Relaxed structures: amorphous Si58H42 at 2.048 g/cm³

A learned potential made each cell by melting and quenching, and DFT then relaxed it at 0 K.

A cell of the glass, at a fixed density (H60Si83), relaxed in r2SCAN+rVV10:
143
Lattice="12.47 0 0 0 12.47 0 0 0 12.47" pbc="T T T"
H 11.769 4.913 0.041
H 11.168 1.633 0.261
H 5.717 4.901 0.424
Si 6.058 8.443 0.434
H 3.332 4.72 0.503
Si 8.234 11.407 0.484
H 1.645 7.57 0.64
Si 1.499 1.995 0.696
H 2.755 2.797 0.793
H 0.933 5.463 0.839
Si 5.954 11.748 0.803
Si 9.129 9.303 0.93
Si 2.684 10.384 1.133
H 5.569 0.646 1.23
H 11.188 11.501 1.15
H 9.125 12.373 1.187
H 11.786 8.215 1.41
H 7.408 1.397 1.536
Si 8.522 2.359 1.557
Si 9.427 5.877 1.629
H 4.146 6.95 1.641
H 7.867 3.676 1.697
H 10.356 9.449 1.723
Si 7.834 7.626 1.803
Si 4.896 9.982 1.805
H 5.502 2.781 1.953
H 3.319 0.267 2.057
H 10.63 6.644 2.051
Si 1.158 5.938 2.221
H 6.853 5.073 2.419
Si 11.672 11.237 2.523
Si 0.124 7.95 2.625
Si 3.315 6.381 2.747
H 9.232 4.943 2.766
Si 1.154 10.043 2.831
H 7.215 12.142 2.843
Si 1.022 2.066 2.908
H 11.377 4.126 3.135
Si 3.1 1.143 3.25
Si 4.823 2.601 3.267
Si 9.8 1.808 3.434
Si 0.371 4.193 3.466
Si 11.808 0.738 3.643
H 8.961 9.807 3.732
Si 6.458 5.423 3.811
H 9.001 0.62 3.869
Si 5.221 9.208 3.95
Si 4.293 4.705 3.955
Si 6.972 7.683 4.02
Si 10.359 10.151 4.13
Si 7.062 12.338 4.306
H 8.931 6.161 4.493
Si 3.501 7.817 4.567
Si 11.463 8.134 4.635
Si 6.261 1.944 4.969
Si 1.536 10.882 4.985
H 8.173 11.687 5.029
Si 3.349 12.209 5.016
Si 7.476 3.879 5.23
Si 5.361 11.131 5.224
H 10.272 11.067 5.286
Si 9.579 3.036 5.351
Si 9.98 6.587 5.45
Si 0.506 4.114 5.743
Si 0.07 0.112 5.779
Si 3.888 5.881 5.883
H 9.519 12.465 6.072
Si 2.363 9.076 6.153
Si 10.847 4.656 6.373
Si 0.519 7.748 6.387
Si 7.086 8 6.384
H 5.483 8.301 6.38
H 9.224 7.266 6.569
Si 1.011 2.109 6.717
Si 1.708 5.789 6.657
H 9.384 9.475 6.681
Si 9.357 1.255 6.832
H 7.418 9.4 6.753
Si 3.066 1.083 6.855
Si 5.28 1.59 7.084
H 7.963 1.237 7.36
Si 5.929 11.749 7.412
Si 7.433 4.337 7.469
Si 4.207 8.302 7.479
H 7.399 11.544 7.595
Si 11.756 11.566 7.7
Si 10.312 9.785 7.781
Si 4.656 5.8 8.091
Si 6.959 6.482 8.178
Si 5.512 3.523 8.393
Si 12.025 8.335 8.402
Si 10.791 0.969 8.641
Si 10.742 4.302 8.659
Si 4.961 10.095 8.725
Si 12.368 2.621 8.753
Si 2.433 6.124 8.836
Si 2.511 0.42 8.999
H 2.296 7.624 8.981
H 1.028 0.468 9.14
Si 8.672 3.325 9.103
H 2.906 3.43 9.08
Si 0.692 10.258 9.073
Si 2.939 10.735 9.604
H 5.848 9.685 9.853
Si 9.611 10.157 9.911
H 0.602 2.458 10.044
H 5.951 0.89 10.115
Si 3.213 2.342 10.067
H 6.844 11.653 10.146
Si 9.92 5.876 10.209
H 4.687 7.646 10.194
Si 9.2 1.396 10.258
Si 7.721 7.016 10.342
Si 5.5 2.274 10.372
Si 11.804 7.166 10.407
H 9.01 8.863 10.37
Si 1.081 5.623 10.616
Si 7.735 4.75 10.683
Si 8.221 11.812 10.657
H 0.661 4.233 10.837
Si 11.705 10.77 10.844
H 4.457 4.472 10.863
H 1.53 8.682 11.032
H 3.153 10.515 11.063
H 11.604 12.233 11.131
H 2.422 2.706 11.252
H 1.356 12.005 11.334
Si 4.391 7.458 11.645
H 11.777 8.107 11.556
H 5.993 2.698 11.712
H 3.575 0.317 11.83
H 1.91 6.009 11.773
H 5.399 11.573 11.897
H 6.793 9.35 11.958
H 7.71 4.224 12.08
H 12.044 10.102 12.13
Si 9.972 2.374 12.241
H 0.557 2.667 12.24
Si 10.317 4.703 12.246
Si 4.466 5.21 12.156
Si 2.384 8.516 12.236
H 9.59 8.633 12.161
Si 2.272 12.392 12.438

A cell of the glass, at a fixed density (H60Si83), relaxed in r2SCAN+rVV10:
143
Lattice="12.47 0 0 0 12.47 0 0 0 12.47" pbc="T T T"
Si 7.554 2.855 0.022
H 6.761 8.371 0.036
Si 1.731 1.706 0.163
H 2.74 7.128 0.16
H 3.006 9.111 0.308
H 5.447 11.058 0.271
Si 11.111 4.662 0.426
Si 6.384 12.204 0.418
H 1.084 3.049 0.461
Si 9.011 5.64 0.809
Si 10.427 11.276 0.908
Si 12.209 9.758 0.98
Si 9.226 7.9 1.249
Si 11.312 0.892 1.264
H 4.813 8.022 1.308
H 7.158 10.204 1.272
Si 3.166 9.469 1.72
Si 5.715 4.532 1.796
Si 1.029 0.616 2.05
H 4.448 10.178 1.972
Si 3.703 3.485 2.127
Si 1.907 4.964 2.12
H 8.443 5.083 2.078
Si 1.389 10.841 2.187
Si 7.752 2.726 2.368
Si 7.817 9.455 2.375
Si 6.347 0.838 2.526
Si 12.09 4.651 2.521
H 6.629 7.358 2.603
Si 11.045 8.584 2.558
H 2.463 6.307 2.782
Si 9.835 1.575 2.87
Si 9.76 10.521 3.045
Si 5.73 6.326 3.175
Si 4.355 1.703 3.4
H 4.368 7.004 3.381
Si 2.629 7.947 3.447
H 3.392 0.555 3.477
Si 11.563 2.741 3.809
Si 0.288 8.092 4.001
Si 1.1 1.649 4.118
Si 6.335 9.669 4.13
H 2.102 2.742 4.165
Si 8.312 4.178 4.21
Si 0.589 10.337 4.277
H 11.823 11.152 4.326
Si 10.665 5.083 4.373
Si 6.364 11.986 4.418
H 3.478 10.716 4.49
Si 9.886 12.364 4.482
H 2.317 4.554 4.629
H 8.992 7.513 4.691
Si 4.058 9.359 4.72
H 2.692 6.775 4.862
Si 6.718 5.634 5.135
H 5.029 12.209 5.054
H 1.419 10.653 5.444
Si 12.183 6.465 5.495
H 10.176 9.374 5.535
Si 4.635 2.354 5.642
Si 1.898 5.632 5.569
Si 8.038 0.438 5.711
Si 8.163 7.26 5.918
Si 8.63 2.701 6.009
Si 10.821 3.358 5.951
Si 0.974 0.85 6.31
H 3.337 2.117 6.342
Si 7.002 9.189 6.291
Si 11.347 12.238 6.336
H 5.625 1.517 6.37
Si 5.164 4.465 6.413
H 2.523 10.928 6.392
H 1.258 3.918 6.506
Si 10.636 10.063 6.777
H 1.917 8.704 6.869
H 7.756 10.301 6.897
H 9.081 6.747 6.96
Si 4.777 9.24 6.959
Si 0.276 2.936 7.115
H 8.096 12.309 7.066
H 5.95 12.002 7.193
Si 3.359 5.594 7.344
Si 2.612 12.039 7.366
H 9.431 10.478 7.55
Si 11.574 6.427 7.709
H 10.423 5.501 7.76
Si 4.795 11.385 7.872
Si 8.12 3.165 8.214
H 5.938 6.813 8.223
Si 4.551 7.352 8.241
Si 11.545 8.625 8.307
Si 1.367 8.825 8.252
Si 10.655 0.53 8.411
H 0.25 5.756 8.358
H 0.193 3.288 8.541
Si 5.93 3.798 8.494
H 5.812 0.895 8.607
H 11.271 1.875 8.639
H 2.542 2.928 8.691
H 8.097 8.695 8.667
H 8.644 6.18 8.91
Si 2.666 4.331 9.148
H 1.962 7.728 9.064
Si 1.548 10.983 9.118
H 7.587 0.041 9.159
Si 8.592 1.131 9.217
H 5.069 11.315 9.332
H 3.7 1.544 9.445
H 5.919 4.972 9.402
Si 5.147 1.862 9.493
H 1.304 4.776 9.517
Si 8.925 4.88 9.567
H 1 1.736 9.67
H 4.166 7.576 9.657
Si 11.932 11.722 9.913
H 10.348 4.778 9.983
Si 7.544 8.644 10.05
H 12.257 5.803 10.24
H 6.748 7.397 10.17
H 6.638 9.802 10.24
Si 11.196 9.553 10.41
H 8.466 11.061 10.839
Si 0.309 1.218 10.887
H 9.883 7.102 10.901
H 3.56 0.048 11.013
H 3.934 10.153 11.026
Si 2.89 11.196 10.982
Si 3.67 4.543 11.229
H 1.689 8.654 11.179
Si 9.081 1.549 11.415
Si 9.415 8.446 11.408
H 4.633 8.526 11.42
Si 7.688 4.932 11.536
Si 5.724 1.633 11.745
Si 12.462 6.134 11.668
Si 0.298 8.454 11.667
Si 11.123 2.425 11.961
Si 5.56 5.524 12.127
Si 8.584 11.865 12.086
H 2.024 11.15 12.189
Si 2.139 5.778 12.434
Si 5.4 7.784 12.434
Si 3.784 2.593 12.463

A cell of the glass, at a fixed density (H60Si83), relaxed in r2SCAN+rVV10:
143
Lattice="12.47 0 0 0 12.47 0 0 0 12.47" pbc="T T T"
Si 0.397 9.408 0.045
H 3.007 10.793 0.003
Si 5.204 2.06 0.243
Si 9.191 4.793 0.173
H 11.775 10.409 0.18
Si 12.166 7.269 0.397
H 10.468 7.493 0.506
H 8.695 10.221 0.476
H 7.075 12.035 0.58
H 11.863 4.026 0.987
Si 1.866 4.237 1.139
H 1.437 9.623 1.076
H 4.747 11.26 1.282
H 12.071 0.188 1.356
H 10.159 2.746 1.436
Si 4.671 6.318 1.401
Si 6.659 7.468 1.444
Si 9.586 1.387 1.593
H 8.951 4.666 1.619
H 8.106 1.595 1.656
Si 1 12.454 1.841
H 7.795 6.625 1.885
Si 0.969 6.219 2.002
Si 8.595 10.244 1.951
H 4.889 5.034 2.145
H 7.337 4.822 2.413
H 11.237 8.393 2.407
H 8.763 11.638 2.415
Si 2.95 7.365 2.496
Si 4.899 2.198 2.566
Si 4.868 10.676 2.645
H 10.618 4.189 2.68
H 4.391 0.806 2.793
Si 6.676 9.286 2.778
Si 2.958 3.35 2.937
H 6.863 0.366 3.005
H 12.465 9.644 3.043
Si 9.975 8.794 3.072
H 9.229 7.532 3.317
Si 1.015 10.675 3.338
H 10.938 11.676 3.344
Si 1.477 1.637 3.377
Si 3.043 9.523 3.41
Si 10.365 0.547 3.599
Si 7.227 4.839 3.88
Si 6.072 12.082 4.008
Si 11.068 4.178 4.095
Si 0.513 5.503 4.135
H 10.218 9.544 4.321
H 2.201 0.858 4.425
Si 6.221 2.848 4.402
H 9.161 0.453 4.463
Si 11.91 2.05 4.451
Si 3.671 6.535 4.589
H 7.345 1.912 4.688
H 10.918 7.758 4.789
H 7.046 11.279 4.791
H 5.341 0.496 4.937
Si 2.629 4.476 4.915
Si 5.933 6.389 4.979
Si 6.903 8.5 4.959
Si 9.142 4.946 5.202
H 10.93 11.076 5.345
Si 12.168 7.25 5.369
H 8.314 8.502 5.43
H 9.354 6.378 5.565
Si 3.236 8.583 5.579
Si 1.021 11.118 5.607
H 6.165 9.466 5.829
H 4.237 11.1 5.802
H 12.22 1.862 5.895
H 1.825 3.676 5.879
H 8.702 11.482 6.002
H 3.381 0.803 6.092
Si 4.67 3.335 6.102
H 7.359 0.596 6.215
H 0.146 12.13 6.243
Si 1.041 8.884 6.305
Si 3.079 11.84 6.337
H 1.679 5.843 6.46
Si 10.086 11.348 6.525
H 9.894 1.933 6.555
H 11.673 6.525 6.579
H 0.407 4.234 6.704
H 1.898 1.998 6.847
H 10.386 8.258 6.852
H 7.828 2.71 7.128
Si 8.095 4.171 7.137
H 10.6 4.492 7.1
Si 6.019 5.233 7.155
H 3.863 6.53 7.25
Si 6.82 0.356 7.572
Si 10.411 0.977 7.579
Si 4.495 9.011 7.562
Si 2.483 6.148 7.669
Si 9.939 9.367 7.726
Si 11.895 4.35 7.809
Si 5.106 1.856 7.936
Si 6.057 10.717 8.115
Si 6.11 7.386 8.196
Si 1.813 2.219 8.313
Si 1.262 7.942 8.437
Si 7.743 9.11 8.455
H 1.025 11.806 8.544
Si 2.488 11.5 8.572
Si 12.024 2.212 8.802
H 10.676 6.983 8.804
Si 2.802 4.242 8.89
Si 8.667 0.498 8.994
Si 5.135 3.883 9.03
Si 12.036 6.416 8.968
Si 8.784 4.848 9.219
H 8.556 6.322 9.229
Si 3.471 0.949 9.328
Si 2.904 9.335 9.288
H 12.442 10.485 9.362
H 10.228 4.636 9.569
Si 11.126 9.867 9.627
Si 5.567 7.288 10.455
Si 5.734 11.11 10.474
Si 9.577 11.348 10.501
H 11.301 8.751 10.595
H 10.158 7.023 10.708
Si 7.735 9.941 10.669
Si 8.279 1.626 10.937
Si 4.406 9.248 11.042
Si 11.819 2.113 11.124
Si 7.806 3.889 11.083
Si 2.198 4.864 11.071
Si 0.082 5.849 11.12
H 1.064 9.453 11.196
Si 5.552 3.885 11.331
H 1.142 11.796 11.33
Si 3.313 1.379 11.622
Si 4.293 5.763 11.689
Si 7.338 8.007 11.8
Si 6.544 0.349 11.896
Si 10.157 0.652 11.941
Si 1.503 2.725 11.949
Si 9.329 6.933 11.92
Si 11.286 4.137 12.074
Si 2.196 12.017 12.37
H 3.954 9.064 12.456

A cell of the glass, at a fixed density (H60Si83), relaxed in r2SCAN+rVV10:
143
Lattice="12.47 0 0 0 12.47 0 0 0 12.47" pbc="T T T"
Si 11.687 0.838 0.045
Si 2.479 12.352 0.057
Si 4.757 0.087 0.208
H 8.383 6.95 0.237
H 8.013 9.324 0.228
H 7.314 11.914 0.229
Si 0.936 7.673 0.276
H 9.828 10.821 0.302
H 9.375 2.782 0.616
H 6.21 4.467 0.629
Si 3.225 4.942 0.609
Si 11.557 6.148 0.616
H 4.878 9.311 0.856
Si 0.067 9.631 1.207
H 1.945 0.289 1.399
H 6.419 6.809 1.445
Si 5.1 10.666 1.448
Si 5.141 3.996 1.562
H 9.756 4.992 1.649
H 7.821 3.588 1.665
H 8.62 1.186 1.774
Si 5.342 1.675 1.814
H 9.918 7.791 1.887
Si 1.953 6.34 1.984
Si 0.871 3.074 2.077
H 8.245 10.446 2.194
Si 11.805 1.398 2.303
Si 8.874 4.17 2.53
H 7.803 8.501 2.452
Si 10.813 8.786 2.532
Si 7.385 0.918 2.563
Si 0.01 5.19 2.587
Si 6.867 7.393 2.743
Si 7.028 11.117 2.704
H 9.963 9.984 2.796
Si 1.238 10.599 2.964
Si 3.455 11.261 2.973
Si 10.312 2.676 3.525
Si 3.951 0.971 3.577
Si 2.385 2.65 3.718
H 3.232 3.889 3.821
Si 5.835 4.386 3.793
H 9.238 12.002 3.813
H 7.608 1.408 3.936
Si 7.792 5.623 3.949
Si 2.813 7.329 3.867
Si 12.353 12.244 3.871
Si 5.035 7.987 4.041
H 6.173 2.983 4.171
Si 11.436 4.437 4.537
H 9.643 1.858 4.557
Si 1.33 8.983 4.595
Si 11.598 8.221 4.653
Si 4.501 10.139 4.668
Si 10.284 11.624 4.803
H 10.331 5.373 4.891
H 0.63 0.421 5.01
H 11.479 6.814 5.046
Si 6.646 10.892 4.989
H 7.679 2.601 5.442
Si 4.761 4.931 5.746
Si 10.035 9.529 5.73
Si 4.371 1.014 5.906
Si 1.732 2.406 5.908
Si 3.093 6.436 5.98
Si 7.75 9.154 6.001
Si 8.364 5.371 6.227
Si 5.971 7.654 6.18
Si 2.826 9.783 6.199
H 9.046 4.047 6.283
Si 0.131 3.938 6.476
Si 6.356 0.075 6.558
Si 8.028 1.709 6.567
Si 3.827 3.119 6.622
Si 9.999 0.513 6.668
H 11.237 1.354 6.737
H 0.372 7.061 6.734
H 2.494 11.132 6.73
H 0.224 11.056 6.768
Si 1.216 5.901 7.115
H 10.359 9.858 7.141
Si 6.332 5.623 7.264
H 11.18 5.869 7.257
H 10.043 7.963 7.383
Si 3.981 8.17 7.358
Si 9.873 6.502 7.537
H 12.349 8.745 7.498
Si 2.49 0.819 7.623
H 8.168 2.58 7.757
Si 0.112 10.139 7.937
H 6.105 3.114 8.112
Si 7.405 9.474 8.274
H 10.212 2.758 8.364
Si 11.651 3.127 8.443
Si 5.865 11.298 8.486
Si 3.085 2.809 8.723
H 11.416 10.633 8.697
H 1.793 3.524 8.939
Si 9.421 12.416 8.898
Si 3.542 11.59 9.017
H 12.101 0.025 9.126
Si 0.532 1.211 9.066
Si 6.514 2.602 9.45
Si 1.261 6.1 9.406
Si 5.812 6.174 9.504
Si 7.211 0.401 9.552
Si 1.771 10.145 9.56
Si 4.12 7.778 9.686
Si 9.105 10.261 9.66
H 10.225 0.785 9.818
Si 11.726 5.007 9.807
Si 7.469 7.714 9.823
Si 9.671 6.532 9.858
H 7.614 3.473 9.96
H 2.319 5.232 10.011
H 12.022 8.718 10.031
H 4.853 8.992 10.173
Si 10.573 8.595 10.347
H 3.644 12.378 10.284
Si 4.491 2.879 10.534
H 5.984 5.116 10.518
Si 1.94 7.994 10.546
H 1.085 11.017 10.556
H 9.64 2.669 10.703
H 11.379 10.769 10.912
H 4.328 4.216 11.134
Si 1.188 1.334 11.328
Si 7.565 9.532 11.295
H 6.254 10.236 11.286
H 5.478 0.173 11.381
H 4.106 1.922 11.591
Si 7.76 0.522 11.781
H 10.494 8.621 11.847
H 9.234 0.524 11.916
Si 12.025 4.256 11.912
Si 10.362 2.63 12.001
H 3.742 5.9 12.05
H 8.714 4.656 12.12
Si 9.362 5.992 12.128
H 7.269 1.85 12.255
Si 1.625 3.367 12.383
H 2.191 10.895 12.399
Si 11.236 11.068 12.36

A cell of the glass, at a fixed density (H60Si82), relaxed in r2SCAN+rVV10:
142
Lattice="12.421 0 0 0 12.421 0 0 0 12.421" pbc="T T T"
Si 11.095 6.125 0.009
Si 8.833 6.236 0.047
H 3.245 7.185 0.238
Si 9.316 8.525 0.293
Si 7.457 9.798 0.299
Si 4.253 0.951 0.628
H 1.315 4.835 0.729
Si 0.984 1.615 0.788
H 11.376 7.37 0.756
Si 4.099 4.225 0.971
Si 12.304 4.533 1.019
H 10.765 10.797 1.288
Si 8.006 0.73 1.402
Si 3.645 6.394 1.439
Si 1.272 10.192 1.363
H 3.344 0.11 1.457
H 5.287 1.419 1.6
Si 3.522 10.014 1.644
H 9.67 8.522 1.738
H 7.102 10.161 1.699
H 6.967 12.152 1.719
Si 5.812 7.134 1.927
Si 7.887 5.955 2.155
H 3.759 8.672 2.23
H 0.657 6.321 2.412
H 11.882 8.031 2.353
H 4.228 10.976 2.508
H 0.431 10.334 2.579
Si 10.432 10.685 2.728
H 8.964 10.88 2.847
Si 1.461 2.178 2.977
Si 5.03 3.683 3.032
Si 1.97 6.685 2.992
Si 12.203 3.708 3.193
Si 7.363 3.933 3.225
Si 8.525 1.921 3.27
H 1.861 8.125 3.314
H 11.117 11.849 3.369
Si 11.054 8.549 3.467
H 6.879 10.941 3.484
H 4.642 4.894 3.84
Si 9.29 7.04 3.8
H 2.188 11.541 3.824
Si 5.727 8.288 3.931
H 5.113 9.631 3.851
Si 3.516 2.224 4.044
Si 10.576 2.373 4.131
H 12.407 4.796 4.19
H 2.201 5.832 4.178
H 4.722 11.774 4.258
Si 1.987 0.462 4.433
Si 6.153 11.596 4.592
H 10.031 3.573 4.852
H 8.9 11.729 4.923
Si 7.143 1.2 5.017
Si 7.758 8.325 5.037
H 1.094 9.673 5.063
H 6.148 2.302 5.168
H 2.877 7.942 5.166
H 8.33 9.691 5.156
H 0.869 7.259 5.251
Si 0.14 8.545 5.257
H 10.838 10.38 5.273
Si 7.885 4.333 5.487
Si 9.831 5.579 5.501
Si 4.246 7.479 5.495
H 1.694 4.234 5.606
H 6.268 10.773 5.826
Si 10.05 11.493 5.839
Si 2.983 3.55 5.874
Si 11.107 1.141 6.04
H 2.776 10.813 5.957
H 8.27 3.049 6.133
H 5.274 0.961 6.284
H 7.803 1.032 6.325
H 12.247 3.444 6.318
Si 0.943 0.728 6.512
Si 4.224 5.394 6.491
H 0.335 5.811 6.533
Si 11.692 4.787 6.624
H 11.981 8.662 6.607
Si 6.491 5.318 7.026
H 9.501 10.99 7.11
Si 7.46 7.414 7.156
H 11.913 10.483 7.204
Si 3.604 10.865 7.196
Si 4.415 0.577 7.428
H 10.608 7.792 7.363
Si 4.514 8.796 7.391
Si 9.592 6.733 7.488
Si 2.595 2.015 7.591
H 8.631 0.543 7.949
Si 0.315 11.455 7.945
Si 9.869 1.353 8.045
H 1.772 6.982 7.987
H 7.717 11.171 8.107
H 1.712 4.611 8.21
Si 2.633 5.785 8.158
H 3.437 8.173 8.206
H 10.654 9.51 8.31
Si 10.641 5.058 8.689
Si 6.324 8.563 8.758
H 12.124 3.309 8.937
Si 7.191 4.232 8.965
Si 2.166 10.685 8.996
H 6.908 1.024 9.202
Si 9.27 3.257 9.19
Si 7.756 10.281 9.299
Si 11.457 0.306 9.37
Si 5.431 1.144 9.419
H 9.416 7.723 9.499
Si 9.829 9.167 9.481
H 12.385 7.342 9.714
Si 5.174 3.453 9.86
Si 2.364 2.154 9.965
Si 0.088 2.314 9.985
Si 3.968 5.519 9.992
H 2.799 7.672 10.128
Si 12.028 6.01 10.284
Si 5.735 7.065 10.41
H 0.877 5.249 10.458
Si 2.455 9.049 10.588
Si 2.523 12.32 10.579
Si 7.346 5.547 10.872
H 8.521 12.322 10.882
H 7 1.511 11.215
H 3.139 5.375 11.223
Si 7.144 11.449 11.191
Si 4.825 12.124 11.206
Si 11.016 9.386 11.425
Si 11.323 11.651 11.419
Si 9.469 2.644 11.468
Si 4.2 9.917 11.863
Si 5.905 4.084 11.986
Si 9.492 0.385 12.069
Si 11.698 2.776 12.121
Si 0.732 8.693 12.087
Si 2.87 2.64 12.255
Si 5.761 8.316 12.326
Si 1.012 11.95 12.328
Si 7.367 2.391 12.377
H 0.98 7.25 12.372

A cell of the glass, at a fixed density (H60Si83), relaxed in r2SCAN+rVV10:
143
Lattice="12.47 0 0 0 12.47 0 0 0 12.47" pbc="T T T"
Si 11.268 6.057 0.072
Si 10.623 8.234 0.42
H 2.088 2.501 0.486
Si 11.503 2.667 0.509
Si 3.297 9.21 0.502
Si 4.669 5.85 0.653
Si 8.369 7.718 0.947
Si 2.464 5.21 1.112
Si 6.038 2.443 1.466
H 7.314 12.081 1.47
Si 4.764 7.891 1.749
Si 6.186 11.119 1.653
Si 11.203 4.591 1.773
H 11.513 10.726 1.811
Si 10.117 11.247 1.868
Si 12.465 8.666 1.98
H 0.852 0.486 2.057
Si 8.296 1.92 2.146
Si 6.833 8.958 2.125
Si 1.879 10.127 2.083
Si 5.952 4.699 2.187
Si 12.352 1.598 2.344
Si 7.975 5.846 2.319
Si 4.087 1.67 2.466
H 9.233 10.215 2.469
Si 1.512 6.824 2.567
Si 9.225 3.944 2.711
Si 2.839 3.579 2.805
Si 2.874 12.13 2.832
Si 10.24 0.805 2.953
H 11.698 8.747 3.259
H 2.251 9.479 3.394
Si 0.071 5.295 3.517
Si 3.589 7.154 3.588
H 7.143 8.846 3.574
Si 4.917 11.325 3.582
Si 0.839 3.148 3.86
Si 4.379 4.976 3.879
H 9.947 7.424 4.14
H 0.518 11.396 4.247
H 5.122 10.057 4.335
H 7.743 10.656 4.343
H 10.871 10.775 4.321
H 10.08 0.718 4.425
Si 5.247 0.991 4.428
Si 8.791 6.512 4.399
Si 7.522 1.374 4.548
H 11.69 5.972 4.515
H 3.822 8.01 4.759
Si 1.577 12.305 4.772
Si 9.483 4.339 4.992
H 5.87 6.882 5.01
H 1.896 8.351 5.315
H 0.248 9.575 5.312
Si 7.909 11.7 5.387
H 10.887 4.171 5.457
H 11.444 1.495 5.56
Si 0.454 1.681 5.589
Si 7.104 7.42 5.648
Si 11.516 10.387 5.593
H 7.071 8.894 5.681
H 2.656 1.912 5.893
H 4.156 11.09 5.857
H 9.315 11.589 5.88
Si 4.664 4.179 6.019
H 5.144 8.889 5.996
Si 4.116 1.954 6.147
H 8.896 8.806 6.085
Si 8.227 2.858 6.289
H 11.446 6.045 6.257
H 2.586 6.406 6.383
Si 2.79 11.215 6.44
H 11.85 11.579 6.42
Si 2.271 8.973 6.606
H 0.045 4.576 6.839
Si 10.172 8.99 6.799
Si 3.029 5.267 7.234
Si 4.447 8.506 7.238
Si 6.596 4.207 7.28
Si 11.353 7.109 7.267
Si 6.705 11.535 7.388
H 6.084 0.413 7.468
H 4.377 1.506 7.53
H 4.822 7.112 7.555
Si 7.382 6.362 7.674
Si 0.951 1.934 7.81
Si 1.077 4.216 7.847
H 10.308 4.188 7.979
H 8.832 6.265 8.005
Si 0.852 8.004 8.102
H 9.429 0.347 8.238
Si 9.718 2.82 8.178
H 2.173 1.28 8.317
H 6.116 3.579 8.546
H 3.578 5.745 8.523
H 0.373 11.739 8.513
H 1.633 6.828 8.582
Si 5.285 10.134 8.672
Si 3.353 11.483 8.688
H 6.703 7.039 8.801
Si 8.565 11.73 8.758
H 8.187 8.865 8.861
Si 9.466 9.639 8.878
H 3.672 0.401 9.095
Si 11.546 1.675 9.091
H 3.953 2.837 9.113
H 7.185 1.738 9.254
Si 10.847 6.551 9.432
H 11.181 0.326 9.58
Si 1.243 11.233 9.61
H 5.315 0.414 9.73
H 4.996 6.064 9.832
Si 0.325 5.14 9.872
H 7.039 5.269 9.98
Si 0.494 9.147 10.085
H 2.91 7.634 10.19
H 8.359 7.281 10.347
Si 6.467 1.067 10.382
Si 9.056 2.987 10.428
Si 3.746 3.202 10.539
H 3.31 4.627 10.564
Si 10.786 8.649 10.562
Si 6.414 9.87 10.742
Si 10.402 4.826 10.771
Si 12.352 2.995 10.851
Si 7.779 11.732 10.91
Si 7.334 4.331 11.08
Si 5.331 6.728 11.112
H 4.58 8.004 11.102
Si 7.366 7.792 11.32
H 10.77 11.428 11.266
Si 2.064 8.024 11.351
Si 1.958 2.15 11.512
H 4.343 12.01 11.639
Si 1.266 12.42 11.571
Si 5.722 2.804 11.68
Si 1.07 5.977 11.902
Si 4.874 10.746 12.24
Si 9.685 11.946 12.152
H 12.411 12.459 12.24
H 7.817 5.1 12.266
Si 9.427 1.78 12.426
H 2.139 11.6 12.446
